Relaxed structures: Fd-3m SrPd2(100) on Fm-3m HfN(100)

4 cells of SrPd2(100) on 13 of HfN(100), with [01-1] along [015]; the film is strained by +3.9% and +3.9% in the plane and −4.7% along its normal. The learned potential PET-MAD placed the film on the substrate, for up to three pairs of terminations. DFT then relaxed up to 6 Å on each side of the interface, with the rest of the substrate held and the rest of the film rigid, and the same atoms of each slab alone.

The strained slab of Fd-3m SrPd2(100) alone (48 Pd and 24 Sr atoms), relaxed in r2SCAN+rVV10:
72
Lattice="-9.5759 -6.3839 0 6.3839 -9.5759 0 0 0 24" pbc="T T F"
Sr -2.381 -15.175 6.942
Sr 2.488 -11.873 6.943
Sr -5.475 -10.309 6.943
Sr -0.806 -7.171 6.943
Pd -2.716 -11.877 7.974
Pd -0.406 -10.337 7.974
Pd 2.081 -8.698 7.973
Pd 4.393 -7.16 7.973
Pd -5.896 -7.108 7.972
Pd -3.59 -5.56 7.974
Pd -1.123 -3.896 7.973
Pd 1.191 -2.359 7.973
Sr 0.042 -13.504 8.933
Sr 1.633 -5.528 8.933
Sr 4.83 -10.313 9.004
Sr -3.156 -8.718 9.005
Pd -3.13 -13.931 9.729
Pd -4.763 -11.5 9.74
Pd 1.645 -10.736 9.736
Pd -6.332 -9.147 9.732
Pd 0.03 -8.299 9.737
Pd -7.945 -6.708 9.741
Pd -1.539 -5.946 9.733
Pd -3.17 -3.513 9.735
Sr -1.55 -11.123 10.773
Sr 3.224 -7.911 10.773
Sr -4.757 -6.313 10.773
Sr 0.047 -3.145 10.773
Pd -1.156 -14.304 11.639
Pd 1.236 -12.71 11.638
Pd 3.626 -11.116 11.648
Pd -4.354 -9.521 11.649
Pd 6.03 -9.514 11.647
Pd -1.95 -7.918 11.648
Pd 0.44 -6.324 11.639
Pd 2.832 -4.731 11.638
Sr -3.949 -12.711 12.604
Sr 0.839 -9.519 12.604
Sr -7.141 -7.923 12.604
Sr -2.353 -4.731 12.604
Pd -0.736 -12.34 13.544
Pd -2.372 -9.887 13.541
Pd 4.052 -9.148 13.544
Pd -3.928 -7.552 13.544
Pd 2.416 -6.695 13.541
Pd -5.564 -5.099 13.541
Pd 0.86 -4.36 13.544
Pd -0.776 -1.907 13.541
Sr -2.354 -15.106 14.445
Sr 2.434 -11.914 14.445
Sr -5.546 -10.318 14.445
Sr -0.758 -7.126 14.445
Pd -2.732 -11.897 15.311
Pd -0.378 -10.327 15.312
Pd 2.056 -8.705 15.311
Pd -5.924 -7.109 15.311
Pd 4.41 -7.135 15.312
Pd -3.57 -5.539 15.312
Pd -1.136 -3.917 15.311
Pd 1.218 -2.347 15.312
Sr 0.037 -13.504 16.658
Sr 4.825 -10.312 16.658
Sr -3.155 -8.716 16.658
Sr 1.633 -5.524 16.658
Pd -3.136 -13.932 17.043
Pd -4.767 -11.483 17.048
Pd 1.652 -10.74 17.043
Pd -6.328 -9.144 17.043
Pd 0.021 -8.291 17.048
Pd -7.959 -6.695 17.048
Pd -1.54 -5.952 17.043
Pd -3.171 -3.503 17.048
